Relaxed surfaces of Mo2TiB2 (P4/mbm)

Miller indices refer to the conventional cell with roughly a = 6.0 Å, c = 3.1 Å. A slab's termination, or an adsorbate's site, needn't be the most stable one. Unless it was free, the lattice is the bulk crystal's, which may come from another functional.

A (201) slab (20 B, 20 Mo and 10 Ti atoms), relaxed in r2SCAN:
50
Lattice="5.9703 0 0 0 8.685 0 0 0 24.3256" pbc="T T F"
B 5.334 1.82 7.467
B 3.621 6.163 7.467
Ti 3.026 1.379 7.715
Mo 4.145 3.841 7.662
Ti 5.93 5.721 7.715
Mo 4.811 8.184 7.662
B 0.666 0.869 8.101
B 2.319 5.212 8.101
Mo 1.013 3.211 8.242
Mo 1.972 7.553 8.242
B 5.327 4.136 9.528
B 3.629 8.478 9.528
Mo 4.909 1.782 9.745
Mo 4.047 6.124 9.745
Ti 2.991 3.656 9.95
Ti 5.964 7.999 9.95
Mo 1.922 1.207 10.304
Mo 1.063 5.549 10.304
B 0.662 3.211 10.467
B 2.323 7.554 10.467
B 3.632 2.074 11.694
B 5.324 6.416 11.694
Mo 4.935 4.089 11.841
Mo 4.02 8.431 11.841
Ti 0 1.622 12.163
Ti 2.985 5.964 12.163
Mo 1.95 3.497 12.484
Mo 1.035 7.84 12.484
B 2.339 1.17 12.632
B 0.647 5.512 12.632
B 5.309 0.032 13.858
B 3.647 4.375 13.858
Mo 4.048 2.037 14.022
Mo 4.907 6.379 14.022
Ti 0.006 3.93 14.376
Ti 2.979 8.272 14.376
Mo 1.061 1.462 14.581
Mo 1.924 5.804 14.581
B 2.342 3.45 14.797
B 0.643 7.793 14.797
Mo 4.957 0.032 16.084
Mo 3.999 4.375 16.084
B 5.304 2.374 16.225
B 3.651 6.717 16.225
Ti 2.945 1.865 16.611
Ti 0.04 6.207 16.611
Mo 1.16 3.745 16.664
Mo 1.826 8.087 16.664
B 0.636 1.423 16.858
B 2.349 5.765 16.858

A (100) slab (12 B, 12 Mo and 6 Ti atoms), relaxed in r2SCAN:
30
Lattice="3.1537 0 0 0 5.9703 0 0 0 31.7311" pbc="T T F"
Mo 0 5.036 7.532
B 1.577 0.537 7.931
Ti 1.577 2.969 8.228
B 1.577 5.23 9.138
Mo 0 1.083 9.509
Mo 0 4.018 10.325
B 1.577 2.346 10.705
Ti 1.577 0.011 11.39
B 1.577 3.647 12.036
Mo 0 1.948 12.45
Mo 0 4.929 13.317
B 1.577 0.667 13.72
Ti 1.577 2.992 14.369
B 1.577 5.324 15.029
Mo 0 1.058 15.432
Mo 0 4.043 16.299
B 1.577 2.339 16.702
Ti 1.577 0.007 17.362
B 1.577 3.653 18.011
Mo 0 1.944 18.414
Mo 0 4.933 19.282
B 1.577 0.662 19.695
Ti 1.577 2.997 20.341
B 1.577 5.331 21.026
Mo 0 1.033 21.406
Mo 0 4.068 22.222
B 1.577 2.245 22.593
Ti 1.577 5.954 23.503
B 1.577 3.522 23.8
Mo 0 2.051 24.199

A (211) slab (40 B, 40 Mo and 20 Ti atoms), relaxed in r2SCAN:
100
Lattice="8.685 0 0 -4.1042 12.7035 0 0 0 24.8889" pbc="T T F"
Ti 1.101 0.512 7.406
B -1.304 6.195 8.106
B 0.955 12.543 8.1
Mo 0.915 5.913 8.161
Mo 3.203 12.241 8.167
B 3.88 3.211 8.256
Ti -0.866 3.904 8.259
B -2.506 9.563 8.253
Ti 1.397 10.222 8.273
Mo 5.311 4.954 8.45
B -3.451 11.015 8.389
B 2.988 4.643 8.546
Mo -1.109 11.317 8.458
Mo 1.551 2.81 8.598
Mo 3.853 9.155 8.555
B -0.5 1.563 8.681
B 1.784 7.907 8.725
Mo 5.869 2.014 8.774
Mo -0.531 8.365 8.765
Ti 3.427 1.135 9.225
Ti 5.73 7.492 9.264
Mo 0.972 0.218 10.038
Mo 3.25 6.585 9.994
B 7.316 0.659 10.079
B 0.915 7.012 10.081
B 6.202 3.867 10.174
B -0.216 10.228 10.182
Ti 1.375 4.652 10.371
Mo -1.096 5.737 10.378
Ti 3.663 10.994 10.364
Mo 1.193 12.095 10.375
Mo 3.859 3.568 10.537
Mo -2.562 9.922 10.527
B 5.276 5.458 10.616
B -1.127 11.813 10.632
B 4.126 8.654 10.738
B 1.854 2.29 10.769
Mo -0.492 2.726 10.779
Mo 1.778 9.082 10.775
Ti 5.711 1.858 11.411
Ti -0.691 8.209 11.407
Mo 3.264 0.977 12.09
B 0.936 1.401 12.085
Mo 5.546 7.323 12.07
B 3.22 7.737 12.055
B -0.214 4.614 12.219
B 2.075 10.969 12.218
Mo 7.593 0.137 12.393
Ti 3.674 5.396 12.444
Mo 1.2 6.491 12.382
Ti -2.721 11.748 12.444
Mo 6.147 4.301 12.507
Mo -0.245 10.655 12.496
B -1.123 6.177 12.67
B 1.169 12.526 12.671
B 4.127 3.055 12.834
Mo 1.802 3.469 12.819
B -2.274 9.391 12.804
Mo 4.083 9.814 12.799
Ti -0.647 2.583 13.481
Ti 1.636 8.934 13.478
Mo 5.569 1.709 14.114
Mo -0.846 8.065 14.11
B 5.493 8.501 14.12
B 3.221 2.137 14.15
B 2.071 5.333 14.273
B 4.371 11.682 14.256
Mo 1.224 0.869 14.362
Mo 3.489 7.224 14.352
Mo -0.242 5.055 14.51
Ti 5.972 6.139 14.518
Mo 2.051 11.4 14.514
Ti -0.419 12.501 14.525
B 7.563 0.563 14.707
B 1.146 6.924 14.715
B 6.433 3.779 14.808
B 0.032 10.132 14.81
Mo 4.097 4.206 14.895
Mo -2.31 10.574 14.851
Ti 1.617 3.3 15.625
Ti 3.921 9.656 15.664
Mo 7.879 2.427 16.124
Mo 1.479 8.777 16.115
B 5.563 2.885 16.163
B -0.838 9.228 16.208
Mo 3.495 1.637 16.334
B 4.36 6.148 16.343
Mo 5.797 7.981 16.291
Mo 2.037 5.837 16.439
Mo 4.352 12.178 16.431
B -1.99 12.48 16.499
Ti 5.951 0.569 16.616
B 1.168 1.228 16.636
Ti -0.471 6.888 16.63
B 3.468 7.581 16.632
Mo 6.432 4.879 16.728
Mo 0.041 11.254 16.722
B -0.034 4.596 16.783
B 2.289 10.952 16.789
Ti -2.439 10.28 17.483

A (110) slab (12 B, 12 Mo and 6 Ti atoms), relaxed in r2SCAN with the first 10 atoms held:
30
Lattice="3.1537 0 0 0 8.4433 0 0 0 26.8049" pbc="T T F"
Mo 0 2.111 11.572
Ti 1.577 0 12.194
Ti 1.577 4.222 12.194
Mo 0 6.332 12.816
B 1.577 2.111 13.376
Mo 0 0.622 14.305
Mo 0 3.599 14.305
B 1.577 5.404 14.305
B 1.577 7.261 14.305
B 1.577 2.111 15.233
Mo 0 6.332 7.54
Ti 1.577 4.261 7.853
Ti 1.577 8.404 7.853
Mo 0 2.111 8.728
B 1.577 6.332 9.158
B 1.577 1.161 10.052
B 1.577 3.061 10.052
Mo 0 4.845 10.09
Mo 0 7.82 10.09
B 1.577 6.332 11.006
Mo 0 6.332 15.782
Ti 1.577 4.227 16.43
Ti 1.577 8.438 16.43
Mo 0 2.111 17.096
B 1.577 6.332 17.497
B 1.577 1.219 18.448
B 1.577 3.003 18.448
Mo 0 4.882 18.504
Mo 0 7.783 18.504
B 1.577 6.332 19.22

A (111) slab (40 B, 40 Mo and 20 Ti atoms), relaxed in r2SCAN:
100
Lattice="6.7521 0 0 -2.946 13.1789 0 0 0 27.3328" pbc="T T F"
B -1.721 8.413 7.514
B -0.666 9.736 7.503
Mo 5.438 3.73 7.897
Mo 4.041 10.292 7.907
B 3.709 5.139 8.024
B 2.169 11.783 8.027
Ti -0.982 6.308 8.425
Ti 1.499 9.49 8.426
Ti 3.034 2.903 8.507
Ti -2.522 12.928 8.512
Mo 3.342 7.418 8.633
Mo -0.093 11.606 8.633
Mo 4.714 0.748 8.698
Mo 1.478 5.101 8.703
B 2.496 0.688 9.263
B 1.071 7.269 9.285
Mo 0.641 2.195 9.569
Mo -0.815 8.768 9.579
B -0.449 4.293 9.841
B 5.116 2.805 9.86
B 3.613 9.404 9.881
B -1.952 10.881 9.894
Mo 4.067 4.873 10.288
Mo 2.566 11.452 10.288
B 2.201 6.368 10.426
B 0.693 12.949 10.425
Ti 5.717 0.834 11.108
Mo 3.268 1.992 11.142
Ti 1.61 4.118 11.1
Mo -0.063 6.263 11.138
Ti 4.249 7.42 11.115
Mo 1.794 8.582 11.135
Ti 0.123 10.713 11.123
Mo -1.545 12.849 11.139
B 1.026 1.884 11.839
B -0.446 8.47 11.862
Mo 5.905 3.385 12.022
Mo 4.43 9.972 12.039
B 3.659 3.992 12.4
B 4.827 5.446 12.403
B 2.178 10.581 12.409
B 3.34 12.037 12.406
Mo 2.578 6.053 12.781
Mo 1.095 12.641 12.782
B 2.177 0.96 12.957
B 0.713 7.543 12.95
Mo -0.065 0.863 13.668
Ti 4.236 2.016 13.666
Mo 1.786 3.168 13.665
Ti 0.129 5.308 13.657
Mo -1.539 7.448 13.667
Ti 2.763 8.605 13.666
Mo 0.313 9.762 13.666
Ti -1.355 11.903 13.676
B -0.457 3.071 14.376
B -1.938 9.667 14.383
Mo 4.432 4.569 14.55
Mo 2.948 11.157 14.552
B 4.813 0.039 14.933
B 2.187 5.174 14.926
B 3.348 6.629 14.923
B 0.699 11.764 14.93
Mo 2.567 0.647 15.311
Mo 1.096 7.238 15.294
B 0.694 2.147 15.493
B -0.779 8.741 15.47
Mo 5.204 2.039 16.191
Ti 2.755 3.197 16.225
Mo 0.319 4.362 16.194
Ti -1.348 6.497 16.21
Mo 3.732 8.629 16.198
Ti 1.277 9.79 16.218
Mo -1.163 10.948 16.194
Ti -2.836 13.092 16.233
B 4.833 4.262 16.908
B 3.326 10.842 16.906
Mo 2.96 5.758 17.045
Mo 1.46 12.337 17.044
B 0.726 6.329 17.439
B 3.356 1.226 17.473
B 1.913 7.806 17.451
B -0.777 12.917 17.492
Mo 1.079 1.836 17.764
Mo -0.411 8.442 17.754
B 4.455 9.941 18.048
B 5.976 3.344 18.07
Mo 3.758 3.283 18.635
Mo -2.703 12.11 18.63
Mo -1.133 5.604 18.7
Mo 2.184 9.792 18.7
Ti 5.438 1.128 18.825
Ti 1.296 4.282 18.821
Ti 4.027 7.72 18.907
Ti -0.243 10.902 18.908
B 3.357 5.427 19.305
B 1.817 12.071 19.309
Mo 3.035 0.301 19.436
Mo 1.485 6.918 19.426
B -0.56 7.474 19.829
B 0.495 8.798 19.819

A (221) slab (24 B, 24 Mo and 12 Ti atoms), relaxed in r2SCAN with the first 22 atoms held:
60
Lattice="8.4433 0 0 4.2217 7.5899 0 0 0 24.8134" pbc="T T F"
B 2.111 0.925 10.447
Mo 6.332 2.547 10.858
B 5.404 0.409 11.218
B 7.261 0.409 11.218
Ti 4.222 4.204 11.218
Ti 8.443 4.204 11.218
Mo 10.554 5.86 11.578
B 6.332 7.482 11.99
Mo 3.599 1.719 12.095
Mo 9.066 1.719 12.095
B 2.111 3.546 12.201
Mo 6.332 5.168 12.613
B 5.404 3.03 12.973
B 7.261 3.03 12.973
Ti 4.222 6.825 12.973
Ti 8.443 6.825 12.973
Mo 6.332 0.891 13.333
B 2.111 2.513 13.744
Mo 3.599 4.34 13.85
Mo 9.066 4.34 13.85
B 10.554 6.167 13.955
Mo 2.111 0.199 14.367
Mo 10.554 4.794 7.567
Ti 4.249 6.6 7.692
Ti 8.416 6.6 7.692
B 2.963 2.79 7.788
B 9.702 2.79 7.788
Mo 2.111 0.621 8.235
B 6.332 2.275 8.571
Mo 4.815 4.066 8.61
Mo 7.85 4.066 8.61
B 6.332 5.853 8.61
Mo 10.554 7.481 9.187
Ti 4.224 1.571 9.31
Ti 8.441 1.571 9.31
B 3.068 5.383 9.476
B 9.596 5.383 9.476
Mo 2.111 3.249 9.916
B 6.332 4.854 10.209
Mo 4.844 6.678 10.333
Mo 7.821 6.678 10.333
Ti 4.202 1.862 14.749
Ti 8.463 1.862 14.749
B 5.381 5.639 14.752
B 7.284 5.639 14.752
Mo 6.332 3.539 15.04
B 10.554 5.131 15.523
B 6.332 1.265 15.586
Mo 9.063 6.99 15.627
Mo 12.045 6.99 15.627
Mo 2.111 2.807 15.999
B 1.238 0.708 16.52
B 2.984 0.708 16.52
Ti 4.165 4.462 16.599
Ti 8.5 4.462 16.599
Mo 6.332 6.134 16.688
B 6.332 0.321 17.087
Mo 4.929 1.972 17.186
Mo 7.736 1.972 17.186
B 6.332 3.824 17.346

A (301) slab (28 B, 28 Mo and 14 Ti atoms), relaxed in r2SCAN:
70
Lattice="5.9703 0 0 0 11.1874 0 0 0 26.7502" pbc="T T F"
B 5.386 11.113 7.543
Ti 3.026 10.991 7.853
Mo 0.834 1.497 7.982
Mo 4.838 9.043 8.128
B 3.629 7.041 8.307
B 0.746 10.439 8.362
Ti 5.943 6.643 8.634
Mo 1.989 8.54 8.813
Mo 4.146 4.805 8.914
B 5.329 2.772 9.108
B 2.33 6.23 9.137
Ti 2.989 2.395 9.424
Mo 1.023 4.299 9.609
Mo 4.884 0.497 9.726
B 3.626 9.688 9.893
B 0.66 2.04 10.152
Mo 1.927 0.057 10.366
Ti 5.965 9.304 10.409
Mo 4.049 7.422 10.555
B 5.333 5.446 10.713
B 2.327 8.974 10.993
Ti 2.999 5.056 11.222
Mo 1.066 6.969 11.214
Mo 4.92 3.16 11.353
B 3.615 1.181 11.541
B 0.669 4.724 11.812
Mo 1.94 2.712 12.046
Ti 5.961 0.808 12.115
Mo 4.024 10.101 12.179
B 5.324 8.088 12.412
B 2.322 0.465 12.65
Mo 1.035 9.638 12.908
Mo 4.938 5.84 13.006
Ti 2.987 7.739 12.965
B 3.642 3.841 13.245
B 0.657 7.382 13.505
Mo 1.953 5.383 13.744
Mo 4.021 1.585 13.842
Ti 0.002 3.484 13.785
B 5.307 10.758 14.1
B 2.339 3.135 14.339
Mo 1.039 1.122 14.572
Ti 2.976 10.415 14.635
Mo 4.925 8.511 14.704
B 3.654 6.499 14.938
B 0.63 10.042 15.209
Mo 1.935 8.064 15.398
Mo 4.051 4.254 15.537
Ti 0.013 6.167 15.528
B 5.312 2.249 15.757
B 2.348 5.777 16.037
Mo 1.064 3.802 16.195
Ti 2.98 1.919 16.341
Mo 4.912 11.167 16.384
B 3.645 9.184 16.598
B 0.641 1.535 16.857
Mo 1.899 10.727 17.025
Mo 4.008 6.924 17.141
Ti 0.004 8.829 17.326
B 5.315 4.994 17.613
B 2.344 8.452 17.642
Mo 1.161 6.419 17.837
Mo 4.974 2.683 17.938
Ti 2.958 4.581 18.117
B 3.731 0.785 18.389
B 0.644 4.182 18.443
Mo 1.853 2.18 18.622
Mo 3.82 9.726 18.769
Ti 0.041 0.233 18.897
B 2.401 0.11 19.207
